Relaxed crystal structures

InGa3N4 (Cm), relaxed in r2SCANh:
{"group": "Cm", "cell": {"a": 12.025, "b": 3.258, "c": 5.666, "beta": 117.82}, "sites": [["In", "2a", 0, 0, 0], ["Ga", "2a", 0.246, 0, 0.5813], ["Ga", "2a", 0.4981, 0, 0.5039], ["Ga", "2a", 0.7542, 0, 0.0916], ["N", "2a", 0.1994, 0, 0.1998], ["N", "2a", 0.4268, 0, 0.7432], ["N", "2a", 0.6866, 0, 0.6928], ["N", "2a", 0.9376, 0, 0.2919]]}

Ga2SnTe (I-42d), relaxed in r2SCANh:
{"group": "I-42d", "cell": {"a": 6.175, "c": 12.46}, "sites": [["Ga", "8d", 0.2314, 0.25, 0.125], ["Sn", "4a", 0, 0, 0], ["Te", "4b", 0, 0, 0.5]]}

LiBeAs (P4/nmm), relaxed in r2SCANh:
{"group": "P4/nmm", "origin": 2, "cell": {"a": 3.74, "c": 6.181}, "sites": [["Li", "2c", 0.25, 0.25, 0.3495], ["Be", "2a", 0.75, 0.25, 0], ["As", "2c", 0.25, 0.25, 0.7782]]}

LiBeAs (F-43m), relaxed in r2SCANh:
{"group": "F-43m", "cell": {"a": 5.552}, "sites": [["Be", "4a", 0, 0, 0], ["As", "4c", 0.25, 0.25, 0.25], ["Li", "4b", 0.5, 0.5, 0.5]]}

Sc2GeTe4 (C2/m), relaxed in r2SCANh:
{"group": "C2/m", "cell": {"a": 15.503, "b": 4.163, "c": 7.243, "beta": 116.14}, "sites": [["Sc", "4i", 0.2604, 0, 0.2788], ["Ge", "2a", 0, 0, 0], ["Te", "4i", 0.1226, 0, 0.4548], ["Te", "4i", 0.364, 0, 0.0207]]}

Sc2GeTe4 (R-3m), relaxed in r2SCANh:
{"group": "R-3m", "cell": {"a": 4.175, "c": 41.746}, "sites": [["Ge", "3a", 0, 0, 0], ["Sc", "6c", 0, 0, 0.4212], ["Te", "6c", 0, 0, 0.1236], ["Te", "6c", 0, 0, 0.2916]]}

MgBe2Te3 (Cc), relaxed in r2SCANh:
{"group": "Cc", "cell": {"a": 7.236, "b": 12.635, "c": 7.172, "beta": 108.56}, "sites": [["Mg", "4a", 0, 0.0865, 0], ["Be", "4a", 0.0015, 0.4166, 0.9946], ["Be", "4a", 0.4967, 0.243, 0.9937], ["Te", "4a", 0.3556, 0.3991, 0.0985], ["Te", "4a", 0.3605, 0.2331, 0.6272], ["Te", "4a", 0.4032, 0.0803, 0.1303]]}
